Relaxed surfaces of SZnSeMg (R3m)

Miller indices refer to the conventional cell with roughly a = 4.0 Å, c = 19.8 Å. A slab's termination, or an adsorbate's site, needn't be the most stable one. Unless it was free, the lattice is the bulk crystal's, which may come from another functional.

A (11-20) slab with H added as an adsorbate (1 H, 4 Mg, 4 S, 4 Se and 4 Zn atoms, net moment 0.8 μB), relaxed in RPBE with the first 8 atoms held:
17
Lattice="7.0764 0 0 -2.3696 6.685 0 0 0 20.4623" pbc="T T F"
Se 2.266 3.279 5.72
S -2.312 6.66 5.828
Zn 2.051 0.954 6.391
Mg 4.511 4.324 6.358
Mg 6.033 0.816 7.844
Zn 1.176 4.058 7.809
S -1.102 3.298 8.013
Se 1.194 6.588 8.015
Se 2.332 3.28 9.974
Mg 4.775 4.167 10.009
S -2.302 6.643 9.968
Zn 2.386 0.749 10.157
Mg 5.569 0.844 11.579
S -0.993 3.226 11.977
Zn 1.593 4.326 12.251
Se 3.329 0.077 12.353
H 5.203 3.497 12.973

A (11-20) slab with H added as an adsorbate (1 H, 4 Mg, 4 S, 4 Se and 4 Zn atoms, net moment 1 μB), relaxed in RPBE with the first 8 atoms held:
17
Lattice="7.0764 0 0 -2.3696 6.685 0 0 0 20.4623" pbc="T T F"
Se 2.266 3.279 5.72
S -2.312 6.66 5.828
Zn 2.051 0.954 6.391
Mg 4.511 4.324 6.358
Mg 6.033 0.816 7.844
Zn 1.176 4.058 7.809
S -1.102 3.298 8.013
Se 1.194 6.588 8.015
Se 2.356 3.309 9.965
S -2.305 6.659 10.004
Zn 2.391 0.773 10.137
Mg 4.873 4.173 10.12
Mg 5.426 0.841 11.582
Zn 0.912 4.031 11.812
S 5.874 3.219 12.156
Se 2.037 5.711 13.313
H 3.284 4.914 13.472

A (11-20) slab (4 Mg, 4 S, 4 Se and 4 Zn atoms), relaxed in RPBE with the first 8 atoms held:
16
Lattice="7.0764 0 0 -2.3696 6.685 0 0 0 20.4623" pbc="T T F"
Se 2.266 3.279 5.72
S -2.312 6.66 5.828
Zn 2.051 0.954 6.391
Mg 4.511 4.324 6.358
Mg 6.033 0.816 7.844
Zn 1.176 4.058 7.809
S -1.102 3.298 8.013
Se 1.194 6.588 8.015
Se 2.378 3.244 9.947
S -2.287 6.638 9.948
Mg 4.85 4.156 10.12
Zn 2.36 0.714 10.152
Mg 5.697 0.98 11.603
Zn 0.866 4.295 11.571
S -1.128 3.317 12.136
Se 1.082 6.62 12.242
